Relaxed structures: I-42d AgAlS2(103) on P63/mmc LiNbO2(0001)

1 cell of AgAlS2(103) on 8 of LiNbO2(0001), with [010] along [2-1-10]; the film is strained by +1.5% and +0.5% in the plane and −1.1% along its normal. The learned potential PET-MAD placed the film on the substrate, for up to three pairs of terminations. DFT then relaxed up to 6 Å on each side of the interface, with the rest of the substrate held and the rest of the film rigid, and the same atoms of each slab alone.

The interface (14 Ag, 14 Al, 32 Li, 32 Nb, 64 O and 28 S atoms), relaxed in r2SCAN+rVV10:
184
Lattice="2.8962 -5.0163 0 10.1365 2.5081 0 0 0 56" pbc="T T F"
Li 2.94 -4.994 7.037
Li 1.492 -2.486 7.037
Li 7.285 -2.485 7.037
Li 5.837 0.023 7.037
O 4.325 -4.193 7.944
O 2.877 -1.685 7.944
O 5.822 -1.656 7.871
O 8.67 -1.685 7.944
O 11.614 -1.656 7.871
O 7.222 0.823 7.944
O 4.374 0.852 7.871
O 10.166 0.852 7.871
Nb 5.782 -3.351 9.195
Nb 4.334 -0.843 9.195
Nb 10.126 -0.843 9.195
Nb 8.678 1.666 9.195
Nb 2.909 -3.339 9.257
Nb 8.701 -3.339 9.257
Nb 1.461 -0.831 9.257
Nb 7.253 -0.831 9.257
O 5.781 -1.679 10.534
O 11.573 -1.679 10.534
O 4.333 0.829 10.534
O 10.125 0.829 10.534
O 4.361 -4.172 10.569
O 2.913 -1.664 10.569
O 8.705 -1.664 10.569
O 7.257 0.844 10.569
Li 4.357 -2.503 11.801
Li 7.241 -2.514 11.808
Li 10.149 -2.503 11.801
Li 2.909 0.005 11.801
Li 5.793 -0.006 11.808
Li 8.701 0.005 11.801
Li 11.585 -0.006 11.808
Li 10.137 2.502 11.808
O 2.896 -3.344 13.072
O 5.792 -3.344 13.072
O 8.688 -3.344 13.072
O 1.448 -0.836 13.072
O 4.344 -0.836 13.072
O 7.24 -0.836 13.072
O 10.136 -0.836 13.072
O 8.688 1.672 13.072
Nb 4.344 -4.18 14.395
Nb 2.896 -1.672 14.395
Nb 5.792 -1.672 14.395
Nb 8.688 -1.672 14.395
Nb 11.585 -1.672 14.395
Nb 4.344 0.836 14.395
Nb 7.24 0.836 14.395
Nb 10.137 0.836 14.395
O 2.896 -3.344 15.719
O 5.792 -3.344 15.719
O 8.688 -3.344 15.719
O 1.448 -0.836 15.719
O 4.344 -0.836 15.719
O 7.24 -0.836 15.719
O 10.136 -0.836 15.719
O 8.688 1.672 15.719
Li 1.448 -2.508 16.987
Li 4.344 -2.508 16.987
Li 7.24 -2.508 16.987
Li 10.137 -2.508 16.987
Li 0 0 16.987
Li 2.896 0 16.987
Li 5.792 0 16.987
Li 8.688 0 16.987
O 4.344 -4.18 18.255
O 2.896 -1.672 18.255
O 5.792 -1.672 18.255
O 8.688 -1.672 18.255
O 11.585 -1.672 18.255
O 4.344 0.836 18.255
O 7.24 0.836 18.255
O 10.137 0.836 18.255
Nb 2.896 -3.344 19.579
Nb 5.792 -3.344 19.579
Nb 8.688 -3.344 19.579
Nb 1.448 -0.836 19.579
Nb 4.344 -0.836 19.579
Nb 7.24 -0.836 19.579
Nb 10.136 -0.836 19.579
Nb 8.688 1.672 19.579
O 4.344 -4.18 20.902
O 2.896 -1.672 20.902
O 5.792 -1.672 20.902
O 8.688 -1.672 20.902
O 11.585 -1.672 20.902
O 4.344 0.836 20.902
O 7.24 0.836 20.902
O 10.137 0.836 20.902
Li 4.349 -2.502 22.188
Li 7.228 -2.513 22.193
Li 10.141 -2.504 22.182
Li 2.902 0.007 22.188
Li 5.778 -0.005 22.192
Li 8.693 0.005 22.182
Li 11.577 -0.002 22.184
Li 10.127 2.505 22.183
O 8.668 -3.351 23.439
O 2.885 -3.341 23.429
O 1.439 -0.838 23.43
O 7.223 -0.844 23.436
O 10.139 -0.831 23.449
O 8.691 1.678 23.438
O 5.798 -3.335 23.459
O 4.349 -0.826 23.463
Nb 4.33 -4.181 24.739
Nb 2.883 -1.669 24.745
Nb 8.676 -1.675 24.744
Nb 7.228 0.832 24.734
Nb 5.793 -1.665 24.8
Nb 11.588 -1.665 24.775
Nb 4.343 0.843 24.803
Nb 10.139 0.843 24.778
O 2.914 -3.326 25.998
O 8.722 -3.326 26.022
O 1.469 -0.816 26.005
O 7.271 -0.813 26.006
O 8.656 1.659 26.024
O 5.748 -3.362 26.066
O 4.291 -0.856 26.088
O 10.097 -0.862 26.075
Li 8.662 0.005 27.141
Li 4.282 -2.563 27.163
Li 10.153 -2.563 27.158
Li 2.764 0.044 27.242
S 7.981 1.149 29.047
S 4.514 -3.888 29.202
Ag 5.406 0.513 29.167
Ag 12.293 -1.896 29.669
Al 5.157 -1.918 30.068
S 7.389 -2.188 30.3
Al 8.352 -0.176 30.781
Ag 1.477 -0.613 31.171
S 10.568 -0.545 31.163
S 3.898 -1.345 31.852
Ag 4.775 1.033 32.063
S 7.33 0.889 32.497
Al 10.955 -2.013 32.868
S 3.057 -4.662 33.211
Al 4.082 -2.695 33.648
S 6.259 -3.092 34.108
Ag 7.366 -0.799 34.355
S 9.849 -1.32 34.709
Ag 10.642 1.086 35.059
S 3.052 -1.591 35.313
Al 3.794 0.49 35.795
S 6.021 0.419 36.167
Al 9.965 -2.632 36.538
S 9.241 1.974 37.013
Ag 3.108 -3.257 37.26
S 5.591 -3.778 37.614
Ag 6.384 -1.373 37.964
S 8.93 -1.541 38.218
Al 9.673 0.54 38.7
S 1.763 -2.039 39.072
Al 2.81 -0.074 39.443
S 4.983 -0.485 39.918
Ag 8.987 -3.208 40.165
S 8.573 1.288 40.519
Ag 12.263 -1.323 40.869
S 4.672 -3.999 41.123
Al 5.415 -1.919 41.605
S 7.642 -1.99 41.977
Al 8.689 -0.025 42.348
S 10.862 -0.435 42.823
Ag 1.832 -0.65 43.07
S 4.31 -1.162 43.418
Ag 5.083 1.237 43.862
S 7.647 1.067 44.046
Al 11.287 -1.849 44.518
S 3.384 -4.485 44.858
Al 4.332 -2.494 45.268
S 6.579 -2.704 45.735
Ag 7.817 -0.424 46.153
S 10.248 -1.137 46.368
Al 4.462 0.523 46.766
S 3.321 -1.339 46.889
Ag 0.608 -0.97 46.967
Al 10.742 -2.806 47.798
S 6.293 0.582 47.97
S 9.536 2.045 49.015

The strained slab of I-42d AgAlS2(103) alone (14 Ag, 14 Al and 28 S atoms), relaxed in r2SCAN+rVV10:
56
Lattice="2.8962 -5.0163 0 10.1365 2.5081 0 0 0 33.6" pbc="T T F"
S 8.235 0.83 6.635
S 4.374 -4.215 7.095
Ag 9.037 -3.32 7.291
Ag 12.067 -2.058 7.586
Al 5.083 -2.638 8.323
S 7.256 -2.176 8.385
Al 8.359 -0.143 8.591
Ag 1.377 -0.679 9.14
S 10.55 -0.607 9.11
S 3.927 -1.382 9.741
Ag 4.866 0.986 10.151
S 7.39 0.868 10.396
Al 10.948 -2.025 10.827
S 3.045 -4.661 11.208
Al 4.057 -2.687 11.598
S 6.24 -3.098 12.061
Ag 7.347 -0.804 12.308
S 9.83 -1.325 12.662
Ag 10.623 1.081 13.012
S 3.033 -1.596 13.266
Al 3.775 0.484 13.748
S 6.002 0.414 14.12
Al 9.945 -2.638 14.49
S 9.222 1.968 14.966
Ag 3.089 -3.263 15.213
S 5.572 -3.784 15.567
Ag 6.365 -1.378 15.917
S 8.911 -1.546 16.171
Al 9.653 0.534 16.652
S 1.744 -2.045 17.025
Al 2.791 -0.08 17.395
S 4.964 -0.49 17.871
Ag 8.967 -3.213 18.118
S 8.554 1.282 18.472
Ag 12.243 -1.328 18.822
S 4.653 -4.005 19.076
Al 5.395 -1.924 19.558
S 7.622 -1.995 19.93
Al 8.67 -0.03 20.3
S 10.842 -0.44 20.776
Ag 1.813 -0.655 21.023
S 4.291 -1.167 21.371
Ag 5.064 1.232 21.814
S 7.628 1.061 21.999
Al 11.267 -1.854 22.471
S 3.365 -4.49 22.811
Al 4.312 -2.499 23.221
S 6.56 -2.71 23.688
Ag 7.797 -0.429 24.105
S 10.228 -1.142 24.321
Al 4.442 0.518 24.718
S 3.302 -1.344 24.841
Ag 0.588 -0.976 24.92
Al 10.723 -2.812 25.751
S 6.274 0.577 25.923
S 9.517 2.039 26.968

The interface (14 Ag, 14 Al, 32 Li, 32 Nb, 64 O and 28 S atoms), relaxed in r2SCAN+rVV10:
184
Lattice="2.8962 -5.0163 0 10.1365 2.5081 0 0 0 56" pbc="T T F"
Li 2.94 -4.994 7.183
Li 1.492 -2.486 7.183
Li 7.285 -2.485 7.183
Li 5.837 0.023 7.183
O 5.822 -1.656 8.017
O 11.614 -1.656 8.017
O 4.374 0.852 8.017
O 10.166 0.852 8.017
O 4.325 -4.193 8.091
O 2.877 -1.685 8.091
O 8.67 -1.685 8.091
O 7.222 0.823 8.091
Nb 5.782 -3.351 9.341
Nb 4.334 -0.843 9.341
Nb 10.126 -0.843 9.341
Nb 8.678 1.666 9.341
Nb 2.909 -3.339 9.403
Nb 8.701 -3.339 9.403
Nb 1.461 -0.831 9.403
Nb 7.253 -0.831 9.403
O 4.361 -4.172 10.715
O 2.913 -1.664 10.715
O 5.781 -1.679 10.68
O 8.705 -1.664 10.715
O 11.573 -1.679 10.68
O 4.333 0.829 10.68
O 7.257 0.844 10.715
O 10.125 0.829 10.68
Li 4.357 -2.503 11.948
Li 10.149 -2.503 11.948
Li 2.909 0.005 11.948
Li 8.701 0.005 11.948
Li 7.241 -2.514 11.954
Li 5.793 -0.006 11.954
Li 11.585 -0.006 11.954
Li 10.137 2.502 11.954
O 2.896 -3.344 13.218
O 5.792 -3.344 13.218
O 8.688 -3.344 13.218
O 1.448 -0.836 13.218
O 4.344 -0.836 13.218
O 7.24 -0.836 13.218
O 10.136 -0.836 13.218
O 8.688 1.672 13.218
Nb 4.344 -4.18 14.542
Nb 2.896 -1.672 14.542
Nb 5.792 -1.672 14.542
Nb 8.688 -1.672 14.542
Nb 11.585 -1.672 14.542
Nb 4.344 0.836 14.542
Nb 7.24 0.836 14.542
Nb 10.137 0.836 14.542
O 2.896 -3.344 15.866
O 5.792 -3.344 15.866
O 8.688 -3.344 15.866
O 1.448 -0.836 15.866
O 4.344 -0.836 15.866
O 7.24 -0.836 15.866
O 10.136 -0.836 15.866
O 8.688 1.672 15.866
Li 1.448 -2.508 17.134
Li 4.344 -2.508 17.134
Li 7.24 -2.508 17.134
Li 10.137 -2.508 17.134
Li 0 0 17.134
Li 2.896 0 17.134
Li 5.792 0 17.134
Li 8.688 0 17.134
O 4.344 -4.18 18.402
O 2.896 -1.672 18.402
O 5.792 -1.672 18.402
O 8.688 -1.672 18.402
O 11.585 -1.672 18.402
O 4.344 0.836 18.402
O 7.24 0.836 18.402
O 10.137 0.836 18.402
Nb 2.896 -3.344 19.725
Nb 5.792 -3.344 19.725
Nb 8.688 -3.344 19.725
Nb 1.448 -0.836 19.725
Nb 4.344 -0.836 19.725
Nb 7.24 -0.836 19.725
Nb 10.136 -0.836 19.725
Nb 8.688 1.672 19.725
O 4.344 -4.18 21.049
O 2.896 -1.672 21.049
O 5.792 -1.672 21.049
O 8.688 -1.672 21.049
O 11.585 -1.672 21.049
O 4.344 0.836 21.049
O 7.24 0.836 21.049
O 10.137 0.836 21.049
Li 4.35 -2.501 22.32
Li 7.233 -2.508 22.322
Li 10.145 -2.5 22.324
Li 2.902 0.008 22.321
Li 5.783 -0.001 22.321
Li 8.693 0.008 22.324
Li 11.572 -0.003 22.328
Li 10.125 2.505 22.329
O 2.879 -3.346 23.581
O 5.794 -3.334 23.594
O 8.676 -3.342 23.572
O 1.43 -0.837 23.581
O 4.347 -0.825 23.587
O 7.23 -0.837 23.57
O 10.145 -0.825 23.606
O 8.696 1.684 23.601
Nb 4.33 -4.177 24.887
Nb 2.883 -1.67 24.877
Nb 5.794 -1.661 24.921
Nb 8.678 -1.672 24.883
Nb 11.588 -1.662 24.942
Nb 4.347 0.848 24.924
Nb 7.226 0.836 24.879
Nb 10.137 0.845 24.941
O 7.26 -0.822 26.138
O 5.746 -3.356 26.237
O 2.93 -3.311 26.167
O 8.711 -3.32 26.154
O 10.084 -0.859 26.238
O 1.479 -0.812 26.163
O 4.306 -0.846 26.194
O 8.651 1.654 26.207
Li 2.864 -0.02 27.219
Li 10.154 -2.562 27.312
Li 4.303 -2.454 27.277
Li 8.579 -0.009 27.283
S 7.4 0.871 29.177
S 3.902 -0.804 29.328
Al 5.394 0.768 29.835
S 11.255 -0.523 30.523
Ag 8.766 -0.404 30.933
Al 2.383 -1.257 31.03
S 7.634 -2.73 31.326
Ag 4.912 -1.989 31.642
S 4.233 -4.395 31.772
Al 12.153 -1.613 32.277
S 8.246 1.451 32.729
Al 8.927 -3.412 33.074
S 5.338 -0.483 33.602
Ag 2.739 -0.428 33.692
S 1.929 -2.838 34.176
Ag 9.61 0.257 34.521
S 8.515 -2.044 34.781
Al 6.342 -1.646 35.262
S 5.29 -3.61 35.634
Al 3.064 -3.535 36.005
S 9.574 1.903 36.48
Ag 9.93 -2.926 36.727
S 6.244 -0.32 37.081
Ag 3.764 0.196 37.431
S 2.636 -2.093 37.686
Al 10.6 0.812 38.167
S 9.548 -1.152 38.539
Al 7.323 -1.076 38.91
S 6.591 -3.163 39.386
Ag 4.052 -2.975 39.632
S 0.365 -0.37 39.986
Ag 10.918 -2.362 40.336
S 6.895 0.365 40.591
Al 4.722 0.762 41.072
S 3.669 -1.202 41.444
Al 1.444 -1.126 41.815
S 10.85 -0.705 42.291
Ag 8.31 -0.517 42.537
S 7.52 -2.928 42.891
Ag 5.04 -2.412 43.241
S 3.912 -4.701 43.496
Al 11.865 -1.793 43.963
S 7.962 1.246 44.354
Al 5.727 1.385 44.736
S 5.064 -0.741 45.158
Ag 2.538 -0.634 45.385
S 11.734 -0.476 45.805
S 8.226 -2.201 46.44
Ag 9.225 0.25 46.418
Al 6.032 -1.76 46.965
S 4.929 -3.799 47.15
Al 2.753 -4.258 47.223
Ag 6.84 1.327 47.96
Ag 3.829 0.086 48.239
S 9.273 1.719 48.477
S 5.9 -0.797 48.924

The strained slab of I-42d AgAlS2(103) alone (14 Ag, 14 Al and 28 S atoms), relaxed in r2SCAN+rVV10:
56
Lattice="2.8962 -5.0163 0 10.1365 2.5081 0 0 0 33.6" pbc="T T F"
S 7.143 0.355 6.652
S 3.891 -1.039 7.676
Al 5.441 0.592 7.852
S 11.053 -0.458 8.747
Ag 8.381 -0.028 8.704
Al 2.039 -1.096 8.843
S 7.86 -2.754 9.272
Ag 5.415 -2.05 9.491
S 4.17 -4.339 9.899
Al 12.067 -1.598 10.388
S 8.229 1.427 10.815
Al 8.884 -3.465 11.134
S 5.25 -0.549 11.607
Ag 2.682 -0.334 11.796
S 1.936 -2.761 12.219
Ag 9.603 0.233 12.6
S 8.462 -2.035 12.824
Al 6.289 -1.637 13.305
S 5.237 -3.602 13.677
Al 3.012 -3.526 14.048
S 9.521 1.912 14.524
Ag 9.877 -2.917 14.77
S 6.191 -0.311 15.125
Ag 3.711 0.205 15.474
S 2.584 -2.084 15.729
Al 10.547 0.821 16.21
S 9.495 -1.143 16.582
Al 7.27 -1.067 16.953
S 6.539 -3.154 17.429
Ag 3.999 -2.966 17.675
S 0.312 -0.361 18.03
Ag 10.865 -2.353 18.379
S 6.842 0.374 18.634
Al 4.669 0.771 19.115
S 3.617 -1.193 19.487
Al 1.391 -1.117 19.858
S 10.797 -0.696 20.334
Ag 8.257 -0.508 20.58
S 7.467 -2.919 20.935
Ag 4.987 -2.403 21.284
S 3.859 -4.692 21.539
Al 11.812 -1.784 22.006
S 7.909 1.255 22.397
Al 5.674 1.394 22.779
S 5.011 -0.732 23.201
Ag 2.486 -0.625 23.428
S 11.681 -0.467 23.848
S 8.173 -2.193 24.483
Ag 9.172 0.258 24.461
Al 5.979 -1.751 25.009
S 4.876 -3.79 25.193
Al 2.7 -4.249 25.266
Ag 6.787 1.336 26.003
Ag 3.776 0.095 26.282
S 9.22 1.727 26.52
S 5.847 -0.788 26.967
